Relaxed point defects in Co4Ni3 (P63/m)

Each is one defect in a periodic cell, named by the atoms that it adds and removes. Nearby atoms may have rearranged, and its site needn't be the most stable one. Unless it was free, the lattice is the bulk crystal's, which may come from another functional.

One interstitial O atom (Co48Ni36O, net moment 113.6 μB), relaxed in r2SCAN with the lattice free:
85
Lattice="6.5879 0.0012 8.0058 -3.2824 5.6934 7.9973 -3.2869 -5.6986 7.9992" pbc="T T T"
Ni -0.452 -1.348 2.99
Ni 1.424 0.24 3.031
Ni -0.929 1.072 3.01
Co -0.922 -2.72 4.967
Ni 0.951 -1.082 5.005
Ni -1.387 -0.282 4.991
Co 2.842 0.537 5.002
Ni 0.472 1.346 5.001
Co -1.882 2.17 4.997
Co -2.195 -2.94 6.932
Co 1.886 -2.188 6.999
Ni -0.433 -1.338 6.993
Co 3.742 -0.569 6.998
Co -2.808 -0.505 6.973
Ni 1.405 0.272 6.994
Ni -0.924 1.075 6.991
Co 0.943 2.722 6.995
Co -1.401 3.51 6.994
Co -0.883 -2.702 9.019
Co 3.293 -1.903 9
Ni 0.952 -1.073 8.997
Ni -1.375 -0.262 8.994
Ni 5.182 -0.308 9.014
Co 2.821 0.523 8.991
Ni 0.467 1.35 8.997
Co -1.871 2.175 8.991
Co 0.005 3.792 8.994
Ni -2.335 4.592 8.999
Ni -2.696 -4.432 9.096
Co -3.246 -1.782 9.061
Co 0.005 -3.81 10.99
Co -2.325 -2.979 11.032
Co 1.889 -2.181 10.99
Ni -0.456 -1.345 10.996
Co -2.813 -0.529 11.015
Co 3.762 -0.539 10.997
Ni 1.403 0.275 10.993
Ni -0.922 1.073 10.997
Co -3.275 1.896 10.986
Co 3.283 1.881 11.024
Co 0.953 2.715 11.001
Co -1.395 3.503 10.998
Co 1.406 -3.52 12.957
Co -0.935 -2.719 12.992
Co -3.284 -1.896 13.001
Co 3.303 -1.892 12.98
Ni 0.94 -1.063 12.973
Ni -1.392 -0.271 12.997
Co -3.747 0.543 13
Co 2.838 0.534 13
Ni 0.47 1.35 12.994
Co -1.872 2.166 12.995
Co 2.354 2.968 13.004
Co 0.005 3.784 12.992
Ni 2.276 -4.738 14.903
Co 1.81 -2.092 14.911
Co -0.039 -3.792 14.975
Ni -0.464 -1.341 14.994
Co -2.813 -0.547 14.994
Ni -5.155 0.238 14.979
Ni 1.406 0.283 14.997
Ni -0.919 1.07 14.996
Co -3.268 1.885 15.001
Co 3.303 1.898 15.001
Co 0.954 2.71 14.999
Ni 2.845 4.321 14.994
O 2.842 -3.31 16.001
Co -0.965 -2.715 16.999
Ni 0.943 -1.057 17.006
Ni -1.384 -0.281 16.996
Co -3.713 0.518 16.994
Co 2.849 0.555 17
Ni 0.478 1.349 16.999
Co -1.859 2.165 16.997
Co 2.36 2.974 16.996
Co 1.26 -3.527 17.074
Co 1.905 -2.175 19.017
Ni -0.438 -1.366 18.99
Co -2.805 -0.558 18.992
Ni 1.42 0.271 18.998
Ni -0.919 1.059 18.992
Co 0.964 2.714 18.992
Ni 0.948 -1.08 21
Ni -1.387 -0.319 20.966
Ni 0.478 1.343 20.98
